Relaxed point defects in SrZnPF (P4/nmm)

Each is one defect in a periodic cell, named by the atoms that it adds and removes. Nearby atoms may have rearranged, and its site needn't be the most stable one. Unless it was free, the lattice is the bulk crystal's, which may come from another functional.

One F vacancy (F15P16Sr16Zn16, charge +1), loosely relaxed in r2SCAN+rVV10:
63
Lattice="-7.9956 -7.9956 0 7.9956 -7.9956 0 0 -7.9956 8.9472" pbc="T T T"
F -0.999 -14.99 0.019
F -0.997 -6.994 0.02
Sr -3.01 -10.974 1.406
Sr 1.012 -11.009 1.404
Sr 4.987 -11.009 1.405
Sr 1.017 -6.994 1.422
Sr 4.982 -6.994 1.423
Sr 1.013 -2.981 1.406
Sr 0.892 -14.99 1.551
Sr -2.89 -6.994 1.554
P -1.009 -16.989 3.027
P -4.993 -12.984 3.022
P -1.009 -12.992 3.028
P 3.001 -13.017 3.003
P -4.994 -8.965 3.001
P -0.983 -8.993 3.028
P 3.002 -9.003 3.022
P -0.984 -4.996 3.029
Zn 0.998 -16.985 4.466
Zn -1.024 -14.991 4.508
Zn 2.999 -14.99 4.491
Zn -6.988 -12.99 4.464
Zn -3 -12.991 4.466
Zn 0.998 -12.997 4.469
Zn 5.004 -12.997 4.468
Zn -4.997 -10.97 4.454
Zn -0.999 -10.992 4.473
Zn 2.998 -11.014 4.461
Zn 6.996 -10.993 4.474
Zn -2.992 -8.988 4.466
Zn 1.007 -8.998 4.465
Zn 4.995 -8.998 4.466
Zn -0.974 -6.994 4.51
Zn 2.998 -6.996 4.472
P 0.996 -18.976 5.913
P -3.029 -14.992 5.947
P 0.988 -14.992 5.924
P 5.008 -14.991 5.924
P -2.993 -10.979 5.913
P 0.994 -11.005 5.916
P 5.003 -11.006 5.916
P 1.031 -6.996 5.947
Sr -4.995 -17.09 7.389
Sr -4.994 -12.888 7.387
Sr -0.979 -21 7.533
Sr -1.014 -16.975 7.534
Sr 3.002 -16.971 7.516
Sr -1.014 -13.004 7.534
Sr 3.002 -13.01 7.515
Sr -0.979 -8.981 7.532
F 1.113 -21.096 8.941
F -2.99 -20.981 8.942
F -0.999 -18.988 8.943
F 3.001 -18.988 8.921
F 0.997 -16.994 8.941
F 5.006 -16.993 8.942
F -6.884 -16.88 8.943
F -3.106 -16.877 8.944
F 3 -14.99 8.945
F -3.105 -13.103 8.942
F 0.998 -12.986 8.941
F -0.998 -10.992 8.943
F 3 -10.993 8.921

One P vacancy (F16P15Sr16Zn16, charge -1), relaxed in r2SCAN+rVV10:
63
Lattice="-7.9956 -7.9956 0 7.9956 -7.9956 0 0 -7.9956 8.9472" pbc="T T T"
F -0.986 -14.998 0.011
F 1.01 -12.997 0
F 3.014 -11.012 0.027
F -6.996 -8.991 0.001
F 5.029 -9.009 0.037
F -5.006 -6.992 0.006
F -3.02 -4.984 0.034
F -1.012 -2.984 0.03
Sr -3 -10.994 1.355
Sr 0.983 -10.984 1.406
Sr -3.011 -7.009 1.432
Sr 1.001 -6.996 1.398
Sr 5.013 -6.984 1.437
Sr 1.018 -3.006 1.41
Sr 1.002 -14.989 1.481
Sr 4.998 -10.997 1.483
P -1.064 -12.887 2.903
P -4.928 -9.082 2.915
P -5.026 -13.041 2.99
P 3.018 -9.019 3.017
P -0.961 -8.946 2.992
P -1.012 -4.974 3.017
P -0.889 -16.892 3.172
P 2.895 -13.096 3.173
Zn -2.971 -13.022 4.396
Zn -4.986 -11.016 4.401
Zn -1.009 -10.968 4.406
Zn -3.014 -8.961 4.402
Zn -0.97 -18.967 4.477
Zn -2.956 -16.94 4.466
Zn 4.961 -13.045 4.468
Zn 2.968 -11.021 4.476
Zn 1.01 -8.993 4.455
Zn -0.988 -6.987 4.486
Zn 2.992 -7.005 4.486
Zn 0.998 -5.005 4.453
Zn 1.176 -16.916 4.582
Zn 0.819 -13.067 4.561
Zn 2.805 -15.115 4.773
Zn -0.804 -14.867 4.769
P 1.03 -18.996 5.918
P -3.043 -14.963 5.913
P 5.049 -15.018 5.917
P -2.999 -10.994 5.865
P 0.972 -10.998 5.92
P 4.998 -10.993 5.897
P 1.002 -6.999 5.914
Sr -1.011 -16.978 7.444
Sr 3.018 -13.006 7.447
Sr -0.982 -21.005 7.502
Sr -5.008 -16.979 7.496
Sr 3.07 -17.038 7.494
Sr -4.999 -13.003 7.501
Sr -1.063 -12.947 7.491
Sr -0.99 -8.989 7.504
F 1.011 -16.954 8.849
F -0.986 -18.958 8.875
F -2.982 -16.972 8.888
F -0.988 -14.981 8.879
F 2.993 -15.004 8.886
F 0.995 -13.029 8.851
F 4.986 -13.013 8.889
F 2.985 -11.023 8.878

One Sr vacancy (F16P16Sr15Zn16, charge -2), relaxed in r2SCAN+rVV10:
63
Lattice="-7.9956 -7.9956 0 7.9956 -7.9956 0 0 -7.9956 8.9472" pbc="T T T"
F -3.012 -12.976 0.012
F -4.979 -11.012 0.016
F -1.014 -10.975 0.014
F 3.017 -10.975 0.014
F -2.976 -9.011 0.013
F 1.003 -9.001 0.022
F 4.983 -9.011 0.01
F -1.004 -6.996 0.027
F 3.007 -6.996 0.026
F -2.976 -4.98 0.013
F 1.003 -4.991 0.022
F -1.013 -3.016 0.014
Sr 1.001 -11.082 1.426
Sr -2.997 -10.993 1.447
Sr 4.999 -10.992 1.446
Sr -3.086 -6.996 1.429
Sr 5.09 -6.996 1.428
Sr 1.002 -2.909 1.428
Sr 1.002 -6.996 1.453
P -1.013 -17.01 3.024
P -4.992 -12.99 3.029
P -1.016 -12.973 3.024
P 3.025 -12.97 3.022
P -4.974 -9.015 3.024
P -0.995 -8.998 3.031
P 3.003 -8.998 3.029
P -0.996 -4.993 3.029
Zn 1.005 -16.964 4.405
Zn -0.967 -14.99 4.421
Zn 2.968 -14.989 4.418
Zn 1.005 -13.016 4.397
Zn -1.012 -18.976 4.491
Zn -4.985 -14.991 4.482
Zn -6.992 -12.98 4.468
Zn -2.985 -12.981 4.47
Zn 4.992 -12.98 4.471
Zn -4.98 -10.982 4.491
Zn -1.014 -11.007 4.491
Zn 3.016 -11.005 4.493
Zn -3.005 -9.008 4.471
Zn 1.004 -9.007 4.47
Zn 5.012 -9.006 4.47
Zn -1.008 -6.995 4.482
P 1.002 -18.968 5.913
P -2.973 -14.991 5.909
P 1.002 -14.989 5.918
P 4.974 -14.992 5.908
P 1 -11.017 5.911
P 1.002 -6.996 5.899
P -2.998 -10.995 5.969
P 4.999 -10.993 5.97
Sr -0.994 -16.988 7.529
Sr 3.001 -16.989 7.528
Sr -0.995 -12.995 7.529
Sr 3.001 -12.994 7.528
Sr -0.97 -21.012 7.558
Sr -5.016 -16.968 7.558
Sr -5.017 -13.017 7.56
Sr -0.972 -8.972 7.555
F 1.004 -20.857 8.832
F -4.86 -14.993 8.829
F 6.863 -14.993 8.826
F 1.003 -9.13 8.826

One interstitial P atom (F16P17Sr16Zn16, charge +1), loosely relaxed in r2SCAN+rVV10:
65
Lattice="-7.9956 -7.9956 0 7.9956 -7.9956 0 0 -7.9956 8.9472" pbc="T T T"
F 3.006 -6.976 0.048
F 1.02 -4.987 0.048
F 0.985 -9.005 0.052
F -1.003 -7.013 0.053
F -2.869 -12.979 0.168
F -1.009 -11.136 0.186
F -4.985 -10.863 0.178
F -3.132 -9.008 0.173
Sr 4.995 -10.995 1.271
Sr 1.003 -14.993 1.367
Sr 1.058 -10.997 1.429
Sr 4.992 -7.05 1.412
Sr -2.997 -6.941 1.414
Sr 0.945 -2.999 1.421
Sr 1.001 -6.996 1.453
Sr -3 -10.996 1.628
P -1.131 -17.127 2.847
P 3.139 -12.866 2.859
P -1.024 -9.017 3.05
P 2.983 -8.975 3.02
P -0.979 -5.018 3.022
P -4.964 -12.973 3.054
P -0.92 -13.046 3.055
P -5.071 -8.94 3.06
Zn 0.861 -17.183 4.231
Zn -1.143 -15.117 4.166
Zn 3.148 -14.869 4.194
Zn 1.145 -12.813 4.243
Zn 4.98 -9.044 4.444
Zn -0.982 -6.998 4.45
Zn -2.963 -12.999 4.51
Zn 5.025 -12.947 4.454
Zn -5.012 -10.993 4.544
Zn -0.982 -10.996 4.542
Zn 3.044 -10.955 4.475
Zn 6.952 -11.035 4.477
Zn -3.024 -8.989 4.505
Zn 1 -8.988 4.465
Zn 2.989 -6.997 4.453
Zn 1.005 -5.006 4.465
P 0.953 -19.004 5.909
P -2.965 -15.039 5.892
P 4.98 -14.947 5.896
P -2.997 -10.991 5.937
P 1.046 -10.975 5.908
P 1.004 -6.995 5.926
P 0.25 -15.682 5.967
P 1.718 -14.321 5.987
P 4.999 -10.989 5.952
Sr -0.969 -21.012 7.539
Sr -5.02 -16.969 7.537
Sr 2.934 -16.937 7.499
Sr -4.988 -12.985 7.483
Sr -0.931 -13.046 7.499
Sr -1.004 -9.003 7.488
Sr 3.18 -12.802 7.828
Sr -1.177 -17.186 7.853
F 4.965 -16.969 8.846
F -2.965 -13.016 8.844
F 1.029 -20.987 8.925
F 2.973 -18.964 8.855
F -4.992 -14.968 8.921
F 6.994 -15.016 8.924
F -0.977 -11.024 8.855
F 0.979 -8.998 8.923

One interstitial P atom (F16P17Sr16Zn16, charge +3), loosely relaxed in r2SCAN+rVV10:
65
Lattice="-7.9956 -7.9956 0 7.9956 -7.9956 0 0 -7.9956 8.9472" pbc="T T T"
F -3.038 -12.959 0.017
F -4.993 -10.98 0.004
F -1.039 -10.98 0.034
F 3.038 -10.977 0.033
F -3.03 -8.989 0.042
F 5.035 -8.991 0.041
F -2.953 -4.964 0.017
F -1 -2.987 0.006
Sr 0.998 -14.85 0.919
Sr -3.014 -10.986 1.436
Sr 5.012 -10.987 1.433
Sr 1 -10.929 1.383
Sr -2.957 -6.964 1.396
Sr 1.002 -6.984 1.412
Sr 4.959 -6.965 1.396
Sr 1.003 -3.027 1.367
P -5.017 -12.97 3.015
P -1.01 -12.982 2.985
P 3.02 -12.984 2.983
P -1.048 -8.962 3.024
P 3.053 -8.965 3.025
P -0.973 -4.973 3.014
P -0.843 -16.98 3.142
P -5.147 -8.989 3.143
P 1.006 -15.709 3.543
Zn 1.004 -12.781 4.288
Zn -3.038 -12.916 4.423
Zn 5.046 -12.915 4.424
Zn -5.024 -14.968 4.486
Zn -1.238 -14.801 4.531
Zn 3.238 -14.794 4.535
Zn -5.008 -11.091 4.547
Zn 7.008 -11.09 4.545
Zn -1.019 -10.955 4.451
Zn 3.021 -10.955 4.453
Zn 1.001 -8.988 4.485
Zn -0.973 -6.972 4.488
Zn 1.003 -5.09 4.466
Zn -3.043 -16.932 4.571
Zn -2.954 -8.936 4.566
Zn 0.999 -17.469 4.919
P 1.003 -15.131 5.711
P -3.009 -10.955 5.905
P 1.001 -11.019 5.897
P 5.012 -10.953 5.907
P -3.04 -14.944 5.97
P 5.04 -14.944 5.97
P 1.001 -7.038 5.952
P 0.999 -19.26 6.119
Sr -1.09 -20.956 7.515
Sr -4.985 -17.018 7.492
Sr -4.902 -12.958 7.517
Sr -1.008 -12.947 7.517
Sr 3.014 -12.945 7.517
Sr -1.006 -9.027 7.487
Sr -1.057 -17.005 7.585
Sr 3.062 -17.003 7.583
F 1.002 -20.811 8.796
F 6.887 -14.986 8.844
F 1.002 -16.955 8.894
F -4.885 -14.983 8.852
F -0.974 -14.969 8.898
F 2.977 -14.968 8.896
F 1.003 -13.015 8.878
F 1.001 -9.032 8.881

One interstitial P atom (F16P17Sr16Zn16, charge -1), loosely relaxed in r2SCAN+rVV10:
65
Lattice="-7.9956 -7.9956 0 7.9956 -7.9956 0 0 -7.9956 8.9472" pbc="T T T"
F -2.938 -13.02 0.12
F -5.026 -10.936 0.123
F 3.076 -7.003 0.12
F 0.994 -4.916 0.121
Sr 1.194 -14.799 1.159
Sr 4.843 -11.136 1.171
Sr 0.973 -10.924 1.408
Sr -2.93 -7.014 1.407
Sr -2.971 -10.964 1.456
Sr 5.141 -7.085 1.545
Sr 1.02 -6.976 1.453
Sr 0.902 -2.861 1.546
P -0.279 -16.188 3.043
P -4.972 -12.968 3.016
P 3.02 -12.97 2.996
P -0.941 -12.832 3.049
P 6.339 -9.72 3.028
P -0.973 -8.968 2.994
P 2.879 -8.997 3.038
P -4.827 -8.948 3.039
P -1.008 -5.108 3.042
Zn -2.959 -12.951 4.429
Zn -4.95 -10.953 4.443
Zn -0.976 -10.907 4.447
Zn -0.973 -7.029 4.446
Zn 2.999 -6.987 4.438
Zn 1.011 -4.989 4.426
Zn 3.058 -14.94 4.479
Zn 4.989 -13.008 4.472
Zn 1.056 -12.929 4.477
Zn 2.982 -10.997 4.481
Zn -2.914 -8.978 4.463
Zn 0.966 -8.96 4.464
Zn 1.248 -16.866 4.612
Zn 4.803 -9.081 4.609
Zn -0.893 -14.722 4.675
Zn 6.934 -11.211 4.652
P 0.986 -18.91 5.857
P -2.944 -15.026 5.858
P 5.041 -14.989 5.934
P -2.979 -10.985 5.929
P 1.004 -10.944 5.936
P 1.029 -6.954 5.93
P 1.154 -14.839 6.066
P 4.893 -11.098 6.061
Sr -4.97 -12.967 7.327
Sr -1.038 -20.967 7.512
Sr -4.972 -17.031 7.514
Sr -0.973 -16.966 7.46
Sr 3.029 -16.907 7.511
Sr -0.911 -12.96 7.518
Sr -0.976 -8.972 7.496
Sr 3.027 -12.966 7.702
F 1.03 -20.843 8.786
F 2.898 -18.973 8.791
F -4.849 -14.963 8.791
F -2.981 -13.083 8.789
F -0.958 -22.956 8.898
F -1 -18.949 8.921
F -2.955 -16.99 8.918
F 5.011 -16.985 8.907
F -6.965 -16.949 8.907
F 1.008 -16.942 8.917
F -0.952 -14.98 8.92
F -0.999 -10.978 8.903

One interstitial P atom (F16P17Sr16Zn16, charge +2, atomic moments summing to 0.6 μB), loosely relaxed in r2SCAN+rVV10:
65
Lattice="-7.9956 -7.9956 0 7.9956 -7.9956 0 0 -7.9956 8.9472" pbc="T T T"
F -3.039 -12.963 0.017
F -4.997 -10.972 0.011
F -1.03 -10.971 0.015
F 3.031 -10.968 0.015
F -3.012 -8.981 0.018
F 5.016 -8.983 0.016
F -2.95 -4.967 0.017
F -0.997 -2.979 0.01
Sr 0.998 -14.831 1.005
Sr -2.998 -10.975 1.433
Sr 4.999 -10.976 1.432
Sr 1.001 -10.927 1.392
Sr -2.953 -6.972 1.405
Sr 1 -6.984 1.408
Sr 4.954 -6.974 1.405
Sr 1 -3.004 1.39
P -5.009 -12.977 3.013
P -0.999 -12.968 2.995
P 3.007 -12.967 2.995
P -0.999 -8.957 3.014
P 3.003 -8.958 3.014
P -0.982 -4.982 3.014
P -1.016 -17.007 3.109
P -4.976 -9.013 3.108
P 1.011 -15.786 3.624
Zn -3.014 -12.94 4.429
Zn 5.02 -12.938 4.433
Zn 1.004 -12.824 4.394
Zn -0.994 -10.954 4.441
Zn 2.996 -10.953 4.442
Zn -3.075 -16.955 4.525
Zn -5.024 -14.969 4.483
Zn -1.218 -14.849 4.507
Zn 3.222 -14.845 4.506
Zn -4.949 -11.079 4.519
Zn 6.947 -11.078 4.518
Zn -2.918 -8.958 4.525
Zn 1.003 -8.963 4.492
Zn -0.971 -6.973 4.484
Zn 1.003 -5.073 4.456
Zn 0.996 -17.548 4.842
P 1.004 -15.015 5.745
P -2.978 -10.971 5.919
P 1.001 -10.969 5.917
P 4.979 -10.969 5.923
P -3.04 -14.958 5.959
P 5.039 -14.959 5.959
P 1.001 -7.007 5.957
P 1 -19.256 6.121
Sr -1.09 -20.962 7.514
Sr -4.991 -17.001 7.502
Sr -4.9 -12.965 7.516
Sr -0.999 -12.943 7.511
Sr 3.004 -12.94 7.512
Sr -1 -9.009 7.499
Sr -1.043 -16.993 7.552
Sr 3.047 -16.991 7.55
F 1.002 -20.821 8.805
F 1.002 -16.955 8.887
F -4.901 -14.974 8.879
F -0.973 -14.967 8.893
F 2.975 -14.967 8.893
F 6.902 -14.976 8.872
F 1.002 -12.996 8.899
F 1.002 -9.001 8.917

One interstitial Sr atom (F16P16Sr17Zn16, charge +2), loosely relaxed in r2SCAN+rVV10:
65
Lattice="-7.9956 -7.9956 0 7.9956 -7.9956 0 0 -7.9956 8.9472" pbc="T T T"
F -3.029 -12.964 0.074
F -4.971 -11.022 0.076
F -1.023 -10.963 0.078
F 3.024 -10.963 0.078
F -2.963 -9.016 0.074
F 1.002 -8.979 0.057
F 4.966 -9.021 0.074
F -0.982 -6.994 0.057
F 2.983 -6.994 0.055
F -2.964 -4.973 0.076
F 1.002 -5.01 0.056
F -1.024 -3.027 0.077
Sr -2.997 -10.991 1.517
Sr 1.002 -10.952 1.483
Sr 4.998 -10.993 1.518
Sr -2.953 -6.995 1.484
Sr 1 -6.994 1.497
Sr 4.953 -6.994 1.479
Sr 1.002 -3.037 1.481
Sr 1.011 -14.992 2.494
P -1.01 -17.004 3.112
P -4.994 -12.996 3.061
P -1.007 -12.976 3.116
P 3.017 -12.97 3.121
P -4.975 -9.015 3.118
P -0.994 -8.991 3.062
P 3.001 -8.988 3.06
P -0.993 -4.998 3.063
Zn -0.991 -19.011 4.517
Zn -3.016 -16.98 4.497
Zn -4.962 -14.989 4.488
Zn -6.99 -12.961 4.472
Zn -3.015 -13.001 4.499
Zn 5.024 -12.996 4.501
Zn -5.001 -11.022 4.521
Zn -0.989 -10.969 4.516
Zn 2.993 -10.963 4.517
Zn -2.97 -8.989 4.5
Zn 1.004 -9.022 4.469
Zn -1.026 -6.994 4.488
Zn 1.005 -17.114 4.624
Zn 1.005 -12.872 4.64
Zn -1.114 -14.99 4.651
Zn 3.119 -14.991 4.658
P 1.005 -6.995 5.837
P 1.002 -14.994 5.91
P -2.995 -10.996 5.928
P 4.997 -10.987 5.928
P 1 -19.021 6.003
P -3.033 -14.991 6.007
P 5.036 -14.99 6.005
P 1.001 -10.956 6.003
Sr -1.179 -20.806 7.484
Sr -4.815 -17.163 7.489
Sr -4.815 -12.816 7.489
Sr -1.18 -9.174 7.483
Sr -0.978 -16.973 7.6
Sr 2.983 -16.975 7.599
Sr -0.979 -13.008 7.6
Sr 2.983 -13.006 7.599
Sr -7.009 -14.991 8.582
F 1.005 -20.751 8.826
F 6.751 -14.991 8.825
F 1.003 -9.23 8.823
F -4.774 -14.99 8.85

One interstitial Zn atom (F16P16Sr16Zn17, charge +2), loosely relaxed in r2SCAN+rVV10:
65
Lattice="-7.9956 -7.9956 0 7.9956 -7.9956 0 0 -7.9956 8.9472" pbc="T T T"
F 1.158 -12.995 0.071
F 2.999 -11.155 0.071
F -4.995 -6.836 0.072
F -3.151 -4.998 0.064
Zn 3.001 -13.001 1.005
Sr -3.015 -11.013 1.392
Sr 1.02 -6.979 1.393
Sr 4.98 -6.979 1.394
Sr 1.019 -3.017 1.391
Sr 0.863 -15.126 1.502
Sr 0.868 -10.863 1.501
Sr 5.132 -10.863 1.502
Sr -2.858 -7.13 1.503
P -0.996 -16.991 3.038
P -4.991 -12.99 3.009
P -0.981 -12.993 2.989
P -4.993 -8.98 2.997
P -0.996 -8.997 3.038
P 3.002 -9.01 2.998
P -1.007 -4.998 2.986
P 3.007 -12.992 3.194
Zn -2.968 -12.993 4.396
Zn -4.998 -10.964 4.42
Zn 2.999 -7.022 4.414
Zn 0.978 -4.998 4.391
Zn -0.996 -18.99 4.478
Zn -2.994 -16.99 4.471
Zn 1.001 -16.993 4.472
Zn 3 -15.084 4.542
Zn -1.002 -14.991 4.479
Zn 0.914 -12.996 4.517
Zn 5.098 -12.995 4.517
Zn -1.001 -10.995 4.48
Zn 3 -10.901 4.543
Zn -2.994 -8.997 4.472
Zn 1.001 -8.995 4.471
Zn -0.995 -6.996 4.479
P 0.999 -18.994 5.893
P -2.998 -14.989 5.892
P 0.994 -14.993 5.924
P 5.006 -14.992 5.925
P -2.996 -10.998 5.893
P 0.995 -10.996 5.924
P 5.005 -10.996 5.926
P 1.002 -6.994 5.892
Sr -4.991 -12.993 7.073
Sr -0.964 -20.991 7.538
Sr -4.993 -16.959 7.537
Sr -0.995 -16.992 7.489
Sr 3.002 -17.022 7.535
Sr -1.026 -12.995 7.536
Sr 3.002 -12.994 7.504
Sr -0.996 -8.997 7.489
F -0.992 -18.993 8.931
F -2.996 -16.985 8.929
F 1.006 -16.998 8.929
F 4.998 -16.998 8.93
F -1.001 -14.992 8.931
F 3.001 -15.003 8.919
F 7.001 -14.992 8.931
F 0.994 -12.994 8.917
F 5.01 -12.994 8.917
F -1.003 -10.997 8.931
F 3.001 -10.985 8.918
F 1.005 -8.989 8.929

F in place of one Sr atom (F17P16Sr15Zn16, charge -3), loosely relaxed in r2SCAN+rVV10:
64
Lattice="-7.9956 -7.9956 0 7.9956 -7.9956 0 0 -7.9956 8.9472" pbc="T T T"
F 3.02 -10.953 0.014
F -1.001 -10.941 0.014
F -2.938 -8.997 0.015
F 0.996 -8.975 0.019
F -0.978 -7 0.025
F -2.955 -4.975 0.016
F -2.96 -12.983 0.06
F -4.986 -10.956 0.058
F 3.038 -6.987 0.058
F 1.011 -4.948 0.063
F 6.853 -9.14 0.956
Sr 5.106 -10.882 1.31
Sr 1.023 -11.047 1.422
Sr 5.306 -7.136 1.365
Sr -3.05 -6.971 1.43
Sr 1.044 -6.952 1.446
Sr 0.854 -2.687 1.361
Sr -2.994 -10.99 1.452
P -4.97 -12.969 2.989
P -0.99 -12.981 3.038
P 3.046 -12.94 2.967
P -4.984 -8.987 3.038
P -0.977 -8.975 3.01
P 3.084 -8.972 3.025
P -0.977 -4.915 3.02
P -0.982 -16.966 3.497
Zn -4.956 -14.952 4.446
Zn 2.997 -14.935 4.387
Zn -6.958 -12.956 4.423
Zn -2.989 -12.971 4.449
Zn 1.05 -12.981 4.372
Zn 4.997 -12.946 4.425
Zn 3.045 -10.995 4.446
Zn 1.04 -8.99 4.429
Zn -0.994 -6.963 4.446
Zn -4.973 -10.987 4.464
Zn -0.995 -10.99 4.473
Zn -2.993 -8.991 4.46
Zn -3.025 -16.989 4.644
Zn 1.091 -16.956 4.573
Zn -0.962 -14.903 4.603
Zn -1.001 -19.009 4.656
P 1.024 -6.973 5.846
P 4.987 -14.951 5.857
P -2.995 -10.99 5.93
P 1.039 -10.997 5.863
P 1.066 -19.017 5.983
P -3.02 -14.926 5.988
P 1.087 -14.902 5.976
P 4.953 -11.04 6.043
Sr 2.917 -16.957 7.448
Sr -0.954 -20.932 7.506
Sr -0.98 -16.975 7.486
Sr -4.935 -16.945 7.511
Sr -0.963 -13.075 7.453
Sr -0.985 -8.979 7.514
Sr -5.014 -13.015 7.612
Sr 3.021 -12.974 7.624
F 6.891 -14.907 8.624
F 1.09 -9.079 8.635
F 4.814 -16.966 8.719
F -0.978 -11.17 8.71
F 0.986 -20.848 8.864
F -4.848 -15.005 8.868

F in place of one Zn atom (F17P16Sr16Zn15, charge -1), loosely relaxed in r2SCAN+rVV10:
64
Lattice="-7.9956 -7.9956 0 7.9956 -7.9956 0 0 -7.9956 8.9472" pbc="T T T"
F -0.997 -15.01 0.039
F 1.013 -13.028 0.047
F -2.974 -9.016 0.028
F -4.999 -6.999 0.026
F -1.003 -7.013 0.037
F 2.998 -7.04 0.045
F 4.999 -5.05 0.014
F -3.012 -5.031 0.048
F 1.001 -5.05 0.013
F 0.976 -1.019 0.029
Sr -3.006 -11.048 1.433
Sr 0.969 -10.977 1.383
Sr 5.024 -10.976 1.382
Sr 1.006 -3.05 1.436
Sr 0.993 -15.052 1.485
Sr -2.993 -7.06 1.48
Sr 0.987 -7.027 1.461
Sr 5.007 -7.029 1.461
F 3 -14.415 2.739
P -0.977 -12.995 3.05
P -4.996 -9.252 2.972
P -0.999 -17.002 3.052
P -4.996 -13.159 3.053
P 3 -12.56 3.069
P 3.001 -9.173 3.117
P -0.996 -9.008 3.051
P -1.021 -4.998 3.05
Zn 1.169 -16.869 4.443
Zn -3.162 -8.879 4.442
Zn -0.977 -18.98 4.486
Zn -2.946 -16.988 4.517
Zn -0.972 -14.987 4.53
Zn -2.983 -13.018 4.487
Zn 1.077 -12.95 4.529
Zn 4.921 -12.949 4.532
Zn -4.999 -11.094 4.466
Zn -1.024 -10.984 4.484
Zn 0.95 -8.994 4.517
Zn -1.033 -6.992 4.529
Zn 0.985 -5.023 4.487
Zn -4.998 -15.057 4.552
Zn 2.998 -10.849 4.863
P 1.002 -18.994 5.923
P 0.997 -14.939 5.883
P 4.993 -14.943 5.881
P -3.002 -10.999 5.921
P -3.018 -15 5.957
P 0.945 -10.963 6.035
P 5.051 -10.961 6.038
P 1.016 -7.007 5.955
Sr 3 -16.956 7.436
Sr -0.991 -21.024 7.53
Sr -0.975 -16.968 7.508
Sr 3 -13.071 7.508
Sr -4.997 -12.994 7.535
Sr -1.007 -13.027 7.534
Sr -1.02 -8.976 7.509
Sr -4.996 -16.987 7.609
F -1.006 -18.998 8.932
F 2.996 -18.956 8.898
F 1.016 -16.975 8.929
F 4.983 -16.976 8.929
F 2.996 -11.062 8.928
F -0.99 -11.005 8.938

P in place of one F atom (F15P17Sr16Zn16, charge -2), loosely relaxed in r2SCAN+rVV10:
64
Lattice="-7.9956 -7.9956 0 7.9956 -7.9956 0 0 -7.9956 8.9472" pbc="T T T"
F 3.001 -10.9 0.037
F -2.833 -9.147 0.001
P -4.999 -6.995 0.01
F 3.002 -6.995 0.001
F -2.835 -4.841 0
F 3.003 -3.09 0.037
F -0.996 -2.996 0
Sr -2.988 -11.006 1.44
Sr 0.997 -10.982 1.438
Sr 5.007 -10.979 1.439
Sr 0.998 -3.007 1.437
Sr 0.82 -14.989 1.473
Sr -2.811 -6.994 1.464
Sr 1.026 -6.994 1.458
Sr 4.98 -6.995 1.456
P -1.008 -17.014 3.023
P -1.008 -12.967 3.021
P 3.009 -12.958 3.016
P -4.985 -9.025 3.016
P -0.968 -9.022 3.026
P -0.969 -4.967 3.024
P -4.99 -12.994 3.052
P 3.006 -8.989 3.052
Zn 1.018 -16.99 4.444
Zn -1.031 -14.99 4.447
Zn 3.003 -14.988 4.406
Zn 1.017 -12.99 4.444
Zn 4.998 -12.984 4.447
Zn -1 -18.987 4.48
Zn -2.991 -16.982 4.478
Zn -4.995 -14.99 4.542
Zn -6.987 -12.993 4.482
Zn -2.991 -12.999 4.477
Zn -4.988 -10.957 4.493
Zn -1 -10.995 4.477
Zn 3.006 -11.026 4.492
Zn -2.997 -9 4.45
Zn 1.008 -8.99 4.483
Zn -0.976 -6.992 4.475
P 0.981 -18.967 5.92
P -2.965 -14.99 5.917
P 1.008 -14.99 5.882
P 4.988 -14.989 5.889
P -2.971 -10.976 5.927
P 0.98 -11.013 5.918
P 5.023 -11.01 5.927
P 0.965 -6.994 5.912
Sr -1.01 -20.982 7.501
Sr -5.002 -17.158 7.479
Sr -0.981 -16.995 7.502
Sr 3.002 -16.967 7.488
Sr -0.981 -12.986 7.503
Sr 3.002 -13.014 7.488
Sr -5 -12.824 7.481
Sr -1.011 -9 7.5
F 0.846 -20.833 8.936
F -0.996 -18.989 8.946
F 1.022 -16.971 8.942
F 4.983 -16.972 8.944
F -0.897 -14.99 8.907
F 6.903 -14.992 8.905
F 1.022 -13.009 8.942
F 4.983 -13.01 8.944
F 0.85 -9.153 8.928

P in place of one F atom (F15P17Sr16Zn16, charge -1, atomic moments summing to 0.5 μB), loosely relaxed in r2SCAN+rVV10:
64
Lattice="-7.9956 -7.9956 0 7.9956 -7.9956 0 0 -7.9956 8.9472" pbc="T T T"
F 3.004 -10.949 0.006
F 3.004 -3.04 0.006
P -5.008 -6.995 0.191
Sr -2.991 -10.993 1.422
Sr 1.001 -10.992 1.421
Sr 5.004 -10.993 1.422
Sr 1.049 -6.994 1.447
Sr 4.956 -6.995 1.448
Sr 1.001 -2.996 1.421
Sr -2.671 -6.996 1.538
Sr 0.694 -14.987 1.553
P -1.024 -17.011 3.041
P -4.991 -12.989 3.036
P -1.024 -12.968 3.043
P 3.006 -12.957 2.996
P -4.988 -9.028 2.992
P -0.957 -9.021 3.041
P 3.005 -8.995 3.037
P -0.957 -4.968 3.04
Zn 1.022 -16.998 4.441
Zn 3.004 -14.993 4.379
Zn 1.021 -12.981 4.444
Zn 4.992 -12.979 4.441
Zn -3.004 -9.004 4.442
Zn -0.999 -18.985 4.489
Zn -4.997 -14.99 4.498
Zn -1.034 -14.99 4.496
Zn -6.98 -12.986 4.478
Zn -3.005 -12.992 4.475
Zn -4.994 -10.961 4.471
Zn -1 -10.995 4.491
Zn 3.001 -11.023 4.475
Zn 1.016 -8.999 4.479
Zn 4.993 -8.993 4.474
Zn -0.97 -6.994 4.502
P 0.99 -18.975 5.926
P -2.989 -14.99 5.921
P 1.019 -14.99 5.872
P 4.982 -14.99 5.876
P -2.985 -10.982 5.925
P 0.988 -11.005 5.928
P 5.011 -11.003 5.925
P 0.988 -6.994 5.914
Sr -4.997 -17.109 7.442
Sr -5.001 -12.872 7.444
Sr -1.011 -20.979 7.502
Sr -0.976 -17 7.501
Sr 3.005 -16.983 7.487
Sr -0.978 -12.981 7.503
Sr 3.004 -12.997 7.488
Sr -1.01 -9.002 7.502
F 0.892 -20.884 8.93
F -0.997 -18.989 8.942
F -2.874 -17.084 8.938
F 1.027 -16.98 8.942
F 4.982 -16.981 8.945
F -0.872 -14.991 8.892
F 3.003 -14.991 8.931
F 6.885 -14.991 8.901
F 1.027 -12.999 8.942
F 4.981 -13.001 8.946
F -2.878 -12.899 8.94
F -0.997 -10.991 8.942
F 0.895 -9.094 8.929
